Relaxed surfaces of Ti3CO (C2/c)

Miller indices refer to the conventional cell with roughly a = 10.0 Å, b = 9.1 Å, c = 5.3 Å, beta = 98.2°. A slab's termination, or an adsorbate's site, needn't be the most stable one. Unless it was free, the lattice is the bulk crystal's, which may come from another functional.

A (110) slab (8 C, 8 O and 24 Ti atoms), relaxed in r2SCAN:
40
Lattice="5.2339 0 0 0.686 6.6898 0 0 0 27.2733" pbc="T T F"
Ti 3.867 0.792 7.458
O 3.797 5.634 7.611
C 2.28 1.772 8
Ti 3.09 3.729 8.111
O 1.325 4.553 8.63
Ti 2.244 6.538 8.62
Ti 0.6 2.595 8.832
C 4.927 0.722 9.181
Ti 4.91 5.46 9.401
Ti 3.19 1.625 10.027
Ti 1.971 4.355 10.657
Ti 0.377 0.608 11.161
C 5.518 5.363 11.394
Ti 4.593 3.488 11.608
O 3.93 1.494 12.005
Ti 3.754 6.175 12.15
C 2.904 4.326 12.52
Ti 2.24 2.381 12.831
O 1.306 0.47 13.133
Ti 1.155 5.201 13.267
Ti 4.764 1.489 14.007
O 4.614 6.22 14.14
Ti 3.68 4.309 14.442
C 3.016 2.364 14.753
Ti 2.166 0.515 15.123
O 1.99 5.196 15.269
Ti 1.327 3.202 15.666
C 0.402 1.327 15.88
Ti 5.543 6.082 16.112
Ti 3.949 2.334 16.617
Ti 2.73 5.065 17.246
Ti 1.01 1.23 17.872
C 0.993 5.967 18.092
Ti 5.32 4.095 18.442
O 4.595 2.137 18.643
Ti 3.675 0.152 18.653
Ti 2.83 2.961 19.163
C 3.639 4.918 19.273
O 2.122 1.056 19.662
Ti 2.053 5.897 19.816

A (101) slab (20 C, 20 O and 60 Ti atoms), relaxed in r2SCAN:
100
Lattice="9.0367 0 0 0 11.8739 0 0 0 23.6175" pbc="T T F"
O 2.276 2.327 7.322
C 5.23 5.347 7.288
O 2.242 8.264 7.322
C 8.325 11.283 7.288
O 5.294 2.325 7.444
C 8.301 5.276 7.361
O 8.261 8.262 7.444
C 5.254 11.213 7.361
Ti 0.793 0.826 7.518
Ti 6.703 3.909 7.481
Ti 3.725 6.763 7.518
Ti 6.852 9.846 7.481
Ti 6.748 0.759 7.605
Ti 0.73 3.796 7.617
Ti 3.846 3.819 7.587
Ti 6.807 6.696 7.605
Ti 3.789 9.733 7.617
Ti 0.672 9.756 7.587
Ti 3.817 0.816 7.666
Ti 0.702 6.753 7.666
Ti 2.301 2.359 9.522
Ti 5.26 5.338 9.53
Ti 2.218 8.296 9.522
Ti 8.295 11.275 9.53
O 6.743 0.854 9.645
C 3.768 3.848 9.62
Ti 8.264 5.175 9.6
O 6.812 6.791 9.645
C 0.75 9.785 9.62
Ti 5.291 11.112 9.6
O 3.868 0.844 9.688
Ti 8.347 2.261 9.691
Ti 5.288 2.454 9.717
C 0.769 3.782 9.656
Ti 2.256 5.288 9.676
O 0.65 6.781 9.688
Ti 5.208 8.198 9.691
Ti 8.267 8.391 9.717
C 3.75 9.719 9.656
Ti 2.262 11.225 9.676
Ti 6.74 0.909 11.705
Ti 0.731 3.732 11.724
Ti 3.798 3.898 11.688
Ti 6.816 6.846 11.705
Ti 3.788 9.669 11.724
Ti 0.721 9.835 11.688
C 8.276 2.299 11.805
C 5.279 2.409 11.813
O 2.223 5.322 11.809
O 8.338 5.322 11.809
C 5.279 8.236 11.805
C 8.276 8.346 11.813
O 2.295 11.259 11.809
O 5.217 11.259 11.809
Ti 0.721 0.81 11.929
Ti 3.788 0.976 11.894
Ti 6.816 3.798 11.912
Ti 3.798 6.747 11.929
Ti 0.731 6.913 11.894
Ti 6.74 9.735 11.912
Ti 8.267 2.254 13.9
Ti 5.208 2.447 13.926
O 0.65 3.864 13.93
Ti 2.256 5.357 13.942
Ti 5.288 8.191 13.9
Ti 8.347 8.384 13.926
O 3.868 9.801 13.93
Ti 2.262 11.294 13.942
C 0.75 0.86 13.998
C 3.75 0.926 13.962
O 6.812 3.854 13.972
Ti 8.264 5.47 14.018
C 3.768 6.797 13.998
C 0.769 6.863 13.962
O 6.743 9.791 13.972
Ti 5.291 11.407 14.018
Ti 2.218 2.349 14.096
Ti 5.26 5.307 14.088
Ti 2.301 8.286 14.096
Ti 8.295 11.244 14.088
Ti 0.672 0.889 16.031
Ti 3.789 0.912 16.001
Ti 0.702 3.892 15.951
Ti 6.807 3.949 16.013
Ti 0.73 6.849 16.001
Ti 3.846 6.826 16.031
Ti 3.817 9.829 15.951
Ti 6.748 9.886 16.013
Ti 6.852 0.798 16.137
Ti 3.725 3.882 16.099
Ti 6.703 6.735 16.137
Ti 0.793 9.819 16.099
O 8.261 2.383 16.174
O 5.294 8.32 16.174
O 2.242 2.381 16.296
C 5.23 5.298 16.329
C 8.301 5.368 16.256
O 2.276 8.318 16.296
C 8.325 11.235 16.329
C 5.254 11.305 16.256

A (33-1) slab (20 C, 20 O and 60 Ti atoms), relaxed in r2SCAN:
100
Lattice="6.7249 0 0 -0.9484 16.4111 0 0 0 23.349" pbc="T T F"
C 2.756 4.756 7.294
C 1.446 7.537 7.276
C 5.661 13.063 7.309
C 4.351 15.865 7.337
O 1.339 0.782 7.371
O 0.008 3.47 7.399
O 5.457 6.202 7.418
O 1.674 14.408 7.364
Ti 3.384 6.728 7.474
Ti 2.217 9.464 7.483
Ti 5.007 11.076 7.517
Ti 0.91 12.525 7.493
Ti 3.765 13.911 7.529
Ti 6.078 1.338 7.576
Ti 2.021 2.847 7.581
Ti 4.754 4.238 7.601
Ti 0.847 5.549 7.556
Ti 6.21 8.124 7.598
Ti -0.403 15.099 7.645
Ti 2.342 16.358 7.696
Ti 2.925 11.539 9.417
Ti 1.585 7.56 9.511
C 2.226 9.556 9.526
Ti 0.296 10.331 9.49
C 0.964 12.327 9.517
Ti 5.679 12.952 9.511
Ti 1.738 14.263 9.532
Ti 1.334 0.834 9.559
C 6.048 1.435 9.588
Ti 4.077 2.195 9.594
O 2 2.829 9.591
Ti -0.06 3.443 9.593
C 4.737 4.195 9.614
Ti 2.741 4.796 9.552
O 0.709 5.536 9.57
O -0.473 8.201 9.632
Ti 4.236 9.025 9.597
O 4.962 11 9.609
Ti 4.402 15.859 9.552
Ti 5.368 6.2 9.664
C 1.376 0.67 11.621
Ti 2.189 9.515 11.588
Ti 1.025 12.376 11.566
C 1.723 14.346 11.639
Ti -0.194 15.088 11.604
Ti 2.394 16.334 11.552
Ti 6.092 1.278 11.654
Ti 2.068 2.633 11.661
Ti 4.777 4.262 11.688
Ti 0.753 5.617 11.695
C 5.469 6.225 11.728
O 1.452 7.583 11.682
Ti 6.09 8.218 11.745
C 4.173 8.961 11.71
O 0.187 10.303 11.67
O 5.709 13.003 11.679
O 4.444 15.723 11.667
Ti 3.502 6.973 11.797
Ti 4.871 10.93 11.783
Ti 3.707 13.792 11.761
Ti 1.477 0.696 13.685
C 2.107 2.7 13.735
O 0.934 12.307 13.74
O -0.356 15.105 13.717
O 6.135 1.359 13.779
Ti 4.104 2.099 13.797
Ti 0.18 3.452 13.756
O 4.844 4.066 13.758
Ti 2.767 4.701 13.755
C 0.796 5.461 13.761
Ti 5.51 6.062 13.79
Ti 1.494 7.447 13.797
Ti 4.158 9.043 13.817
Ti 0.217 10.354 13.838
C 4.932 10.979 13.832
C 3.67 13.75 13.823
Ti 1.66 14.282 13.752
Ti 4.311 15.746 13.838
Ti 2.971 11.767 13.932
Ti 5.6 12.975 13.859
Ti 2.09 2.657 15.748
Ti 3.554 6.949 15.653
Ti -0.426 8.207 15.704
Ti 5.997 1.346 15.793
Ti 4.823 4.049 15.768
Ti 0.766 5.557 15.773
Ti 2.131 9.395 15.82
Ti 0.889 12.231 15.832
Ti -0.314 15.183 15.751
Ti 3.461 0.167 15.875
O 1.387 0.693 15.931
Ti 4.986 10.781 15.856
Ti 3.679 13.842 15.866
O 0.112 3.425 15.95
O 5.505 6.113 15.978
C 1.545 7.441 16.012
O 4.222 8.899 15.985
C 0.235 10.243 16.04
C 4.088 2.139 16.055
C 4.45 15.77 16.073

A (100) slab (12 C, 12 O and 36 Ti atoms), relaxed in r2SCAN:
60
Lattice="5.2339 0 0 0 9.0367 0 0 0 29.5001" pbc="T T F"
O 1.244 0.805 7.581
O 3.955 2.332 7.555
Ti 2.301 2.208 8.464
Ti 4.586 3.878 8.525
Ti 4.791 6.791 8.61
Ti 2.002 8.446 8.601
Ti 4.813 0.893 8.689
Ti 2.042 5.302 8.673
C 2.972 0.777 9.807
C 2.907 3.77 9.778
C 0.317 5.302 9.787
C 0.366 8.301 9.799
Ti 1.159 3.803 10.924
Ti 3.793 5.227 10.969
Ti 3.877 8.312 10.975
Ti 1.282 0.689 11.074
Ti 3.665 2.287 11.069
Ti 1.066 6.78 11.08
O 1.993 2.294 12.276
O 4.622 3.805 12.283
O 1.999 5.21 12.285
O 4.6 6.752 12.281
Ti 2.691 0.707 13.533
Ti 0.312 2.297 13.493
Ti 2.919 6.744 13.493
Ti 0.068 8.332 13.518
Ti 2.838 3.788 13.643
Ti 0.229 5.253 13.637
C 0.975 0.764 14.727
C 3.592 8.267 14.724
C 1.083 3.755 14.773
C 3.7 5.288 14.776
Ti 4.454 0.73 15.858
Ti 1.829 8.302 15.863
Ti 1.746 2.221 16.007
Ti 4.601 3.811 15.967
Ti 1.99 5.223 15.982
Ti 4.373 6.811 16.007
O 2.67 0.713 17.217
O 0.065 2.224 17.224
O 2.692 6.804 17.219
O 0.059 8.345 17.216
Ti 3.627 2.231 18.432
Ti 0.776 3.83 18.426
Ti 0.992 6.775 18.42
Ti 3.415 5.243 18.525
Ti 3.498 8.328 18.531
Ti 0.898 0.715 18.576
C 4.385 0.748 19.722
C 4.32 3.742 19.693
C 1.692 5.254 19.702
C 1.741 8.253 19.714
Ti 2.479 3.625 20.811
Ti 0.016 8.253 20.827
Ti 0.056 5.109 20.899
Ti 2.501 6.764 20.89
Ti 2.706 0.641 20.975
Ti 4.991 2.31 21.036
O 3.337 2.186 21.945
O 0.814 3.714 21.919
